Relaxed structures: P4/nmm BaHBr(001) on Pmn21 Te2SO7(110)

5 cells of BaHBr(001) on 2 of Te2SO7(110), with [100] along [001]; the film is strained by +1.8% and −0.7% in the plane and −0.4% along its normal. The learned potential PET-MAD placed the film on the substrate, for up to three pairs of terminations. DFT then relaxed up to 6 Å on each side of the interface, with the rest of the substrate held and the rest of the film rigid, and the same atoms of each slab alone.

The interface (30 Ba, 30 Br, 30 H, 112 O, 16 S and 32 Te atoms), relaxed in r2SCAN+rVV10:
250
Lattice="4.5979 0 0 0 22.4411 0 0 0 56" pbc="T T F"
O 1.912 3.857 6.513
O 1.912 15.078 6.513
O 0.284 1.236 6.885
O 0.284 12.457 6.885
O 3.414 10.547 7.157
O 3.414 21.768 7.157
Te 0.36 3.751 7.385
Te 0.36 14.971 7.385
S 4.249 0.351 7.839
S 4.249 11.571 7.839
O 0.481 5.649 8.019
O 0.481 16.869 8.019
O 3.874 8 8.222
O 3.874 19.221 8.222
Te 2.208 8.932 8.254
Te 2.208 20.153 8.254
O 0.661 10.861 8.671
O 0.661 22.081 8.671
O 3.387 1.166 8.757
O 3.387 12.387 8.757
O 1.041 3.089 9.277
O 1.041 14.309 9.277
O 2.998 4.512 9.395
O 2.998 15.732 9.395
Te 4.505 6.619 9.552
O 1.581 7.547 9.551
Te 4.505 17.839 9.552
O 1.581 18.768 9.551
O 2.766 9.852 9.843
O 2.766 21.073 9.843
S 1.919 3.96 10.198
S 1.919 15.18 10.198
Te 2.274 0.39 10.531
Te 2.274 11.61 10.531
O 1.073 5.04 10.771
O 1.073 16.261 10.771
O 3.996 0.442 11.35
O 2.37 3.078 11.27
O 3.996 11.662 11.35
O 2.37 14.299 11.27
O 0.136 8.003 12.15
O 0.136 19.224 12.15
O 1.703 10.613 12.212
O 1.703 21.833 12.212
O 3.401 6.071 12.635
O 3.401 17.291 12.635
Te 4.58 10.686 13.013
Te 4.58 21.906 13.013
S 4.237 7.157 13.228
S 4.237 18.377 13.228
O 0.418 1.233 13.627
O 0.418 12.453 13.627
Te 2.282 4.467 13.789
Te 2.282 15.687 13.789
O 4.002 3.671 13.908
O 4.002 14.892 13.908
O 0.722 6.542 14.011
O 0.722 17.762 14.011
O 3.401 7.989 14.142
O 3.401 19.21 14.142
O 1.102 9.945 14.845
O 1.102 21.166 14.845
O 3.021 0.173 14.977
O 3.021 11.393 14.977
O 1.703 3.043 15.08
O 1.703 14.264 15.08
Te 4.58 2.248 15.199
Te 4.58 13.468 15.199
O 2.716 5.481 15.36
O 2.716 16.702 15.36
S 1.938 10.778 15.76
S 1.938 21.999 15.76
Te 2.282 7.249 15.974
Te 2.282 18.47 15.974
O 1.102 0.644 16.352
O 1.102 11.864 16.352
O 4.002 7.322 16.775
O 2.435 9.931 16.838
O 4.002 18.542 16.775
O 2.435 21.152 16.838
O 0.136 3.722 17.6
O 0.136 14.943 17.6
O 1.703 6.332 17.663
O 1.703 17.552 17.663
O 3.401 1.79 18.086
O 3.401 13.01 18.086
Te 4.58 6.405 18.464
Te 4.58 17.625 18.464
S 4.237 2.876 18.678
S 4.237 14.096 18.678
O 0.418 8.172 19.078
O 0.418 19.393 19.078
Te 2.282 0.186 19.239
Te 2.282 11.406 19.239
O 4.002 10.611 19.358
O 4.002 21.831 19.358
O 0.722 2.261 19.461
O 0.722 13.481 19.461
O 3.401 3.709 19.593
O 3.401 14.929 19.593
O 1.102 5.665 20.295
O 1.102 16.885 20.295
O 3.021 7.112 20.427
O 3.021 18.333 20.427
O 1.703 9.983 20.53
O 1.703 21.203 20.53
Te 4.58 9.187 20.649
Te 4.58 20.408 20.649
O 2.716 1.201 20.811
O 2.716 12.421 20.811
S 1.938 6.497 21.21
S 1.938 17.718 21.21
Te 2.282 2.968 21.425
Te 2.282 14.189 21.425
O 1.102 7.583 21.802
O 1.102 18.804 21.802
O 4.002 3.041 22.226
O 4.002 14.262 22.226
O 2.435 5.651 22.288
O 2.435 16.871 22.288
O 1.696 1.986 23.066
O 1.681 13.188 23.056
O 0.092 10.497 23.29
O 0.075 21.819 23.263
O 3.354 19.863 23.681
O 3.373 8.55 23.781
Te 4.582 2.055 23.887
Te 4.562 13.251 23.876
S 4.226 20.897 24.299
S 4.221 9.637 24.368
O 0.445 15.009 24.538
O 0.49 3.789 24.603
Te 2.239 18.196 24.811
O 3.956 17.355 24.861
O 3.966 6.103 25.012
Te 2.279 7 24.979
O 0.707 20.26 25.044
O 0.696 9.039 25.163
O 3.353 10.484 25.288
O 3.399 21.72 25.301
O 1.201 1.143 25.594
O 1.1 12.476 25.618
O 2.966 2.794 25.727
O 2.954 14.04 25.68
Te 4.56 15.939 26.135
O 1.667 16.778 26.093
Te 4.592 4.664 26.238
O 1.664 5.562 26.29
O 2.708 19.165 26.383
S 2.01 1.983 26.528
O 2.798 7.986 26.533
S 1.972 13.299 26.518
Te 2.443 9.843 27.15
Te 2.466 20.993 27.057
O 1.102 2.927 27.232
O 1.129 14.324 27.2
O 2.715 1.128 27.475
O 2.634 12.424 27.46
O 3.942 10.017 28.118
O 3.881 20.748 28.129
Br 1.314 17.55 29.579
Br 1.491 8.476 29.681
Br 1.375 4.323 29.946
Br 1.384 22.165 29.999
Br 1.317 13.173 30.181
Ba 3.702 10.881 30.835
Ba 3.698 19.872 30.806
Ba 3.665 1.942 30.897
Ba 3.633 15.403 31.026
Ba 3.697 6.414 31.087
H 1.369 1.954 32.321
H 3.709 8.684 32.336
H 1.382 10.794 32.291
H 3.651 17.663 32.319
H 1.376 19.837 32.275
H 3.683 22.137 32.325
H 3.666 4.146 32.385
H 1.392 6.479 32.413
H 3.642 13.13 32.4
H 1.344 15.473 32.389
Ba 1.353 13.133 33.695
Ba 1.375 22.107 33.696
Ba 1.369 4.154 33.773
Ba 1.385 8.697 33.816
Ba 1.359 17.666 33.779
Br 3.662 1.932 34.839
Br 3.662 6.42 34.839
Br 3.662 10.908 34.839
Br 3.662 15.396 34.839
Br 3.662 19.885 34.839
Br 1.363 4.176 37.132
Br 1.363 8.664 37.132
Br 1.363 13.152 37.132
Br 1.363 17.64 37.132
Br 1.363 22.128 37.132
Ba 3.662 1.932 38.217
Ba 3.662 6.42 38.217
Ba 3.662 10.908 38.217
Ba 3.662 15.396 38.217
Ba 3.662 19.884 38.217
H 1.363 1.932 39.638
H 3.662 4.176 39.639
H 1.363 6.42 39.638
H 3.662 8.664 39.639
H 1.363 10.908 39.638
H 3.662 13.152 39.639
H 1.363 15.396 39.638
H 3.662 17.64 39.639
H 1.363 19.884 39.638
H 3.662 22.129 39.639
Ba 1.363 4.176 41.059
Ba 1.363 8.664 41.059
Ba 1.363 13.152 41.059
Ba 1.363 17.64 41.059
Ba 1.363 22.129 41.059
Br 3.662 1.932 42.144
Br 3.662 6.42 42.144
Br 3.662 10.908 42.144
Br 3.662 15.396 42.144
Br 3.662 19.885 42.144
Br 1.363 4.176 44.437
Br 1.363 8.664 44.437
Br 1.363 13.152 44.437
Br 1.363 17.64 44.437
Br 1.363 22.128 44.437
Ba 3.657 1.935 45.511
Ba 3.657 6.423 45.511
Ba 3.657 10.911 45.511
Ba 3.657 15.399 45.511
Ba 3.657 19.887 45.511
H 1.364 1.932 46.919
H 3.657 4.175 46.919
H 1.364 6.42 46.919
H 3.657 8.663 46.919
H 1.364 10.908 46.919
H 3.657 13.151 46.919
H 1.364 15.397 46.919
H 3.657 17.639 46.919
H 1.364 19.885 46.919
H 3.657 22.127 46.919
Ba 1.364 4.178 48.319
Ba 1.364 8.666 48.319
Ba 1.364 13.155 48.319
Ba 1.364 17.643 48.319
Ba 1.364 22.131 48.319
Br 3.661 1.935 49.479
Br 3.661 6.423 49.479
Br 3.661 10.911 49.479
Br 3.661 15.399 49.479
Br 3.661 19.888 49.479

The strained slab of P4/nmm BaHBr(001) alone (30 Ba, 30 Br and 30 H atoms), relaxed in r2SCAN+rVV10:
90
Lattice="4.5979 0 0 0 22.4411 0 0 0 33.6" pbc="T T F"
Br 1.263 4.149 6.966
Br 1.26 8.65 6.967
Br 1.264 13.131 6.979
Br 1.264 17.62 6.97
Br 1.264 22.108 6.967
Ba 3.564 1.912 8.123
Ba 3.562 6.401 8.114
Ba 3.561 10.889 8.128
Ba 3.562 15.379 8.123
Ba 3.562 19.868 8.12
H 1.261 1.909 9.52
H 3.563 4.155 9.517
H 1.26 6.397 9.512
H 3.561 8.638 9.519
H 1.26 10.884 9.523
H 3.563 13.131 9.521
H 1.261 15.376 9.519
H 3.563 17.62 9.518
H 1.261 19.864 9.518
H 3.563 22.105 9.518
Ba 1.264 4.157 10.919
Ba 1.262 8.644 10.921
Ba 1.264 13.134 10.917
Ba 1.263 17.622 10.919
Ba 1.264 22.109 10.921
Br 3.563 1.909 11.994
Br 3.563 6.397 11.994
Br 3.563 10.885 11.994
Br 3.563 15.373 11.994
Br 3.563 19.861 11.994
Br 1.264 4.153 14.287
Br 1.264 8.641 14.287
Br 1.264 13.129 14.287
Br 1.264 17.617 14.287
Br 1.264 22.105 14.287
Ba 3.563 1.908 15.373
Ba 3.563 6.397 15.373
Ba 3.563 10.885 15.373
Ba 3.563 15.373 15.373
Ba 3.563 19.861 15.373
H 1.263 1.908 16.793
H 3.562 4.153 16.794
H 1.263 6.397 16.793
H 3.562 8.641 16.794
H 1.263 10.885 16.793
H 3.562 13.129 16.794
H 1.263 15.373 16.793
H 3.562 17.617 16.794
H 1.263 19.861 16.793
H 3.562 22.105 16.794
Ba 1.264 4.153 18.214
Ba 1.264 8.641 18.214
Ba 1.264 13.129 18.214
Ba 1.264 17.617 18.214
Ba 1.264 22.105 18.214
Br 3.563 1.909 19.299
Br 3.563 6.397 19.299
Br 3.563 10.885 19.299
Br 3.563 15.373 19.299
Br 3.563 19.861 19.299
Br 1.264 4.153 21.592
Br 1.264 8.641 21.592
Br 1.264 13.129 21.592
Br 1.264 17.617 21.592
Br 1.264 22.105 21.592
Ba 3.557 1.911 22.666
Ba 3.557 6.4 22.666
Ba 3.557 10.888 22.666
Ba 3.557 15.376 22.666
Ba 3.557 19.864 22.666
H 1.265 1.909 24.074
H 3.557 4.151 24.074
H 1.265 6.397 24.074
H 3.557 8.64 24.074
H 1.265 10.885 24.074
H 3.557 13.128 24.074
H 1.265 15.373 24.074
H 3.557 17.616 24.074
H 1.265 19.862 24.074
H 3.557 22.104 24.074
Ba 1.264 4.155 25.474
Ba 1.264 8.643 25.474
Ba 1.264 13.131 25.474
Ba 1.264 17.62 25.474
Ba 1.264 22.108 25.474
Br 3.562 1.911 26.634
Br 3.562 6.4 26.634
Br 3.562 10.888 26.634
Br 3.562 15.376 26.634
Br 3.562 19.864 26.634
